Relaxed structures: I41/a BaMoO4(001) on I41/amd BaCu2O2(001)

1 cell of BaMoO4(001) on 1 of BaCu2O2(001), with [100] along [100]; the film is strained by +1.9% and +1.9% in the plane and −2.8% along its normal. The learned potential PET-MAD placed the film on the substrate, for up to three pairs of terminations. DFT then relaxed up to 6 Å on each side of the interface, with the rest of the substrate held and the rest of the film rigid, and the same atoms of each slab alone.

The interface (14 Ba, 16 Cu, 6 Mo and 40 O atoms), relaxed in r2SCAN+rVV10:
76
Lattice="5.6927 0 0 0 5.6927 0 0 0 50.4" pbc="T T F"
O 5.657 0.018 6.749
Ba 2.846 5.625 6.713
Cu 5.679 1.822 6.778
O 2.84 2.892 7.129
Cu 1.48 2.893 8.322
Cu 4.196 2.895 8.328
O 2.843 0.006 9.431
Ba 5.687 0.007 9.353
O 5.687 2.953 9.39
Cu 2.845 1.444 10.589
Cu 2.845 4.246 10.577
O 2.846 2.846 11.789
Ba 0 2.846 11.893
O 0 0 11.996
Cu 1.423 0 13.146
Cu 4.269 0 13.146
O 2.846 0 14.296
Ba 2.846 2.846 14.399
O 0 2.846 14.503
Cu 0 1.423 15.653
Cu 0 4.269 15.653
O 0 0 16.802
Ba 2.846 0 16.906
O 2.846 2.846 17.01
Cu 1.423 2.846 18.16
Cu 4.269 2.846 18.16
O 0 2.846 19.309
Ba 0 0 19.413
O 2.846 0 19.517
Cu 2.834 1.424 20.661
Cu 2.836 4.276 20.668
O 2.827 2.849 21.81
Ba 5.656 2.822 21.971
O 0.06 5.628 21.965
Cu 1.519 5.666 23.044
Cu 4.346 5.674 23.114
O 2.914 0.117 24.182
Ba 2.772 2.773 24.389
O 5.488 2.94 24.673
Cu 0.204 4.668 25.1
O 0.846 0.22 26.353
O 3.282 4.198 26.61
Ba 5.149 2.359 27.29
Mo 2.1 5.196 27.441
O 2.913 0.911 28.179
O 1.285 4.053 28.527
O 0.107 0.819 29.447
O 4.257 3.982 29.441
Ba 2.234 2.361 30.438
Mo 5.074 5.211 30.425
O 3.818 0.283 31.419
O 0.634 4.438 31.419
O 0.635 1.59 32.5
O 3.815 3.126 32.498
Mo 5.069 2.356 33.493
Ba 2.224 5.204 33.491
O 4.301 1.098 34.485
O 0.146 3.612 34.485
O 1.454 1.099 35.568
O 2.994 3.612 35.562
Mo 2.224 2.358 36.557
Ba 5.07 5.204 36.56
O 3.48 1.591 37.553
O 0.972 3.13 37.552
O 0.969 0.28 38.631
O 3.481 4.436 38.633
Ba 5.072 2.357 39.626
Mo 2.224 5.204 39.624
O 2.984 0.788 40.601
O 1.467 3.926 40.601
O 0.206 0.815 41.708
O 4.244 3.897 41.71
Mo 5.072 5.202 42.632
Ba 2.227 2.356 42.692
O 3.873 0.32 43.621
O 0.583 4.394 43.619

The strained slab of I41/a BaMoO4(001) alone (6 Ba, 6 Mo and 24 O atoms), relaxed in r2SCAN+rVV10:
36
Lattice="5.6927 0 0 0 5.6927 0 0 0 30.24" pbc="T T F"
O 0.972 0.316 6.528
O 3.376 4.392 6.525
Ba 5.024 2.358 7.454
Mo 2.177 5.202 7.514
O 3.007 0.817 8.432
O 1.352 3.9 8.442
O 0.096 0.786 9.545
O 4.268 3.926 9.542
Ba 2.181 2.354 10.519
Mo 5.03 5.201 10.521
O 3.775 0.276 11.513
O 0.591 4.431 11.513
O 0.592 1.583 12.594
O 3.772 3.119 12.592
Mo 5.026 2.349 13.587
Ba 2.181 5.197 13.585
O 4.258 1.091 14.579
O 0.103 3.604 14.58
O 1.411 1.091 15.662
O 2.951 3.605 15.657
Mo 2.181 2.35 16.652
Ba 5.027 5.197 16.654
O 3.437 1.584 17.647
O 0.929 3.122 17.647
O 0.926 0.273 18.726
O 3.438 4.429 18.728
Ba 5.029 2.35 19.72
Mo 2.181 5.197 19.718
O 2.941 0.781 20.696
O 1.424 3.918 20.696
O 0.163 0.808 21.802
O 4.201 3.89 21.804
Mo 5.029 5.195 22.726
Ba 2.183 2.349 22.787
O 3.83 0.313 23.715
O 0.539 4.387 23.713
